Relaxed structures: In0.1875Ga0.8125Sb/In0.0625Al0.9375Sb on GaSb(001)

Each layer is strained to the substrate's lattice, and an alloy is one quasirandom cell.

A superlattice of the two layers (Al22Ga20In6Sb48), relaxed in r2SCAN:
96
Lattice="8.6394 0 0 0 8.6394 0 0 0 37.5756" pbc="T T T"
In 0 0 0.805
Ga 4.32 0 0.757
Ga 0 4.32 0.805
Ga 4.32 4.32 0.793
Sb 2.181 4.32 2.335
Sb 6.459 4.32 2.335
Sb 2.274 0 2.401
Sb 6.365 0 2.401
Ga 2.222 2.177 3.895
Ga 6.419 2.177 3.895
Ga 2.221 6.463 3.895
Ga 6.419 6.462 3.895
Sb 0.001 2.157 5.313
Sb 0 6.482 5.313
Sb 4.32 2.172 5.523
Sb 4.32 6.467 5.523
In 0 4.32 7.047
In 0 0 7.05
Ga 4.32 0 7.071
Ga 4.32 4.32 7.065
Sb 2.242 0 8.701
Sb 6.397 0 8.701
Sb 2.257 4.32 8.68
Sb 6.383 4.32 8.681
Ga 2.209 2.173 10.216
Ga 6.43 2.173 10.216
Ga 2.209 6.466 10.216
Ga 6.431 6.466 10.216
Sb 0 2.24 11.673
Sb 0 6.4 11.673
Sb 4.32 2.152 11.811
Sb 4.32 6.487 11.811
In 0 0 13.322
Ga 0 4.32 13.297
Ga 4.32 4.32 13.319
Ga 4.32 0 13.356
Sb 2.169 4.32 14.844
Sb 6.471 4.32 14.844
Sb 2.24 0 14.964
Sb 6.399 0 14.964
Ga 2.191 2.196 16.431
Ga 6.449 2.196 16.431
Ga 2.191 6.444 16.431
Ga 6.449 6.444 16.431
Sb 0 2.245 17.91
Sb 0 6.394 17.91
Sb 4.32 2.184 18.016
Sb 4.32 6.455 18.016
In 0 0 19.549
Al 4.32 0 19.552
Al 0 4.32 19.551
Al 4.32 4.32 19.594
Sb 2.148 4.32 21.133
Sb 6.491 4.32 21.133
Sb 2.242 0 21.196
Sb 6.397 0 21.196
Al 2.168 2.174 22.714
Al 6.472 2.174 22.714
Al 2.168 6.466 22.714
Al 6.472 6.466 22.714
Sb 0 2.159 24.263
Sb 4.32 2.17 24.276
Sb 0 6.481 24.263
Sb 4.32 6.47 24.276
Al 0 0 25.825
Al 4.32 0 25.824
Al 0 4.32 25.824
Al 4.32 4.32 25.824
Sb 2.16 0 27.385
Sb 6.479 0 27.385
Sb 2.17 4.32 27.372
Sb 6.469 4.32 27.372
Al 2.175 2.167 28.933
Al 6.464 2.167 28.933
Al 2.175 6.472 28.933
Al 6.464 6.472 28.933
Sb 0 2.238 30.448
Sb 0 6.401 30.448
Sb 4.32 2.149 30.515
Sb 4.32 6.491 30.515
In 0 0 32.1
Al 4.32 0 32.098
Al 0 4.32 32.081
Al 4.32 4.32 32.054
Sb 2.177 4.32 33.623
Sb 6.463 4.32 33.623
Sb 2.244 0 33.747
Sb 6.396 0 33.747
Al 2.187 2.199 35.234
Al 6.452 2.199 35.234
Al 2.187 6.441 35.234
Al 6.453 6.441 35.234
Sb 0 2.253 36.737
Sb 0 6.386 36.737
Sb 4.32 2.181 36.821
Sb 4.32 6.458 36.821
